Relaxed structures from a DFT study of gaseous SiBr3I; name: tribromoiodosilane

They can include metastable forms and fragments. An ion may have rearranged or come apart. Learned potentials proposed many of the starting structures.

The cation of SiBr3I (3 Br, 1 I and 1 Si atoms, charge +1, doublet), relaxed in ωB97X-D3(BJ):
5
pbc="F F F"
Si -0.063 0.236 -0.1
Br -2.053 0.639 -0.747
Br 1.189 1.925 0.249
Br 0.923 -1.422 -1.177
I 0.003 -1.378 1.775

The anion of SiBr3I (3 Br, 1 I and 1 Si atoms, charge -1, doublet), relaxed in ωB97X-D3(BJ):
5
pbc="F F F"
Si -0.178 0.116 -0.209
Br 0.43 -2.06 0.058
Br 0.778 0.544 -2.348
Br 1.317 1.213 1.109
I -2.347 0.186 1.389
